Relaxed crystal structures

Ba3GeO4 (Pmn21), relaxed in r2SCANh:
{"group": "Pmn2_1", "cell": {"a": 11.153, "b": 5.393, "c": 5.402}, "sites": [["Ba", "2a", 0, 0.2529, 0], ["Ba", "4b", 0.2497, 0.2501, 0.5039], ["Ge", "2a", 0, 0.7287, 0.5248], ["O", "2a", 0, 0.3982, 0.4917], ["O", "2a", 0, 0.7614, 0.8549], ["O", "4b", 0.2304, 0.2551, 0.0129]]}

K3SbO4 (P2/c), relaxed in r2SCANh:
{"group": "P2/c", "cell": {"a": 6.532, "b": 7.347, "c": 5.644, "beta": 108.35}, "sites": [["K", "2e", 0, 0.106, 0.25], ["K", "2e", 0, 0.6191, 0.25], ["K", "2f", 0.5, 0.3907, 0.25], ["Sb", "2f", 0.5, 0.8867, 0.25], ["O", "4g", 0.2921, 0.2949, 0.5706], ["O", "4g", 0.3331, 0.087, 0.0074]]}

CuMg3O4 (Pm-3m), relaxed in r2SCANh:
{"group": "Pm-3m", "cell": {"a": 4.192}, "sites": [["Cu", "1a", 0, 0, 0], ["Mg", "3c", 0, 0.5, 0.5], ["O", "1b", 0.5, 0.5, 0.5], ["O", "3d", 0.5, 0, 0]]}

Ba3SrO4 (Pm-3m), relaxed in r2SCANh:
{"group": "Pm-3m", "cell": {"a": 5.452}, "sites": [["Ba", "3c", 0, 0.5, 0.5], ["Sr", "1a", 0, 0, 0], ["O", "1b", 0.5, 0.5, 0.5], ["O", "3d", 0.5, 0, 0]]}

Na3SbO4 (P2/c), relaxed in r2SCANh:
{"group": "P2/c", "cell": {"a": 5.755, "b": 6.549, "c": 5.403, "beta": 109.41}, "sites": [["Na", "2e", 0, 0.101, 0.25], ["Na", "2e", 0, 0.6248, 0.25], ["Na", "2f", 0.5, 0.8854, 0.25], ["Sb", "2f", 0.5, 0.3688, 0.25], ["O", "4g", 0.2727, 0.1674, 0.0414], ["O", "4g", 0.3045, 0.4037, 0.5012]]}

Sr3CaO4 (Pm-3m), relaxed in r2SCANh:
{"group": "Pm-3m", "cell": {"a": 5.074}, "sites": [["Sr", "3c", 0, 0.5, 0.5], ["Ca", "1a", 0, 0, 0], ["O", "1b", 0.5, 0.5, 0.5], ["O", "3d", 0.5, 0, 0]]}

Li3SbO4 (P2/c), relaxed in r2SCANh:
{"group": "P2/c", "cell": {"a": 5.092, "b": 6.066, "c": 5.093, "beta": 108.44}, "sites": [["Li", "2e", 0, 0.0705, 0.25], ["Li", "2e", 0, 0.6467, 0.25], ["Li", "2f", 0.5, 0.8895, 0.25], ["Sb", "2f", 0.5, 0.3557, 0.25], ["O", "4g", 0.2554, 0.1392, 0.023], ["O", "4g", 0.2769, 0.3984, 0.5065]]}

Li3AsO4 (Pmn21), relaxed in r2SCANh:
{"group": "Pmn2_1", "cell": {"a": 6.232, "b": 5.35, "c": 4.927}, "sites": [["Li", "2a", 0, 0.1659, 0], ["Li", "4b", 0.2479, 0.3311, 0.4998], ["As", "2a", 0, 0.8296, 0.4924], ["O", "2a", 0, 0.1281, 0.6017], ["O", "2a", 0, 0.8246, 0.1501], ["O", "4b", 0.2217, 0.6806, 0.6043]]}

SrBe3O4 (P-62c), relaxed in r2SCANh:
{"group": "P-62c", "cell": {"a": 4.577, "c": 8.9}, "sites": [["Sr", "2c", "1/3", "2/3", 0.25], ["Be", "2a", 0, 0, 0], ["Be", "4f", "1/3", "2/3", 0.5712], ["O", "2d", "2/3", "1/3", 0.25], ["O", "6g", 0.3344, 0, 0]]}
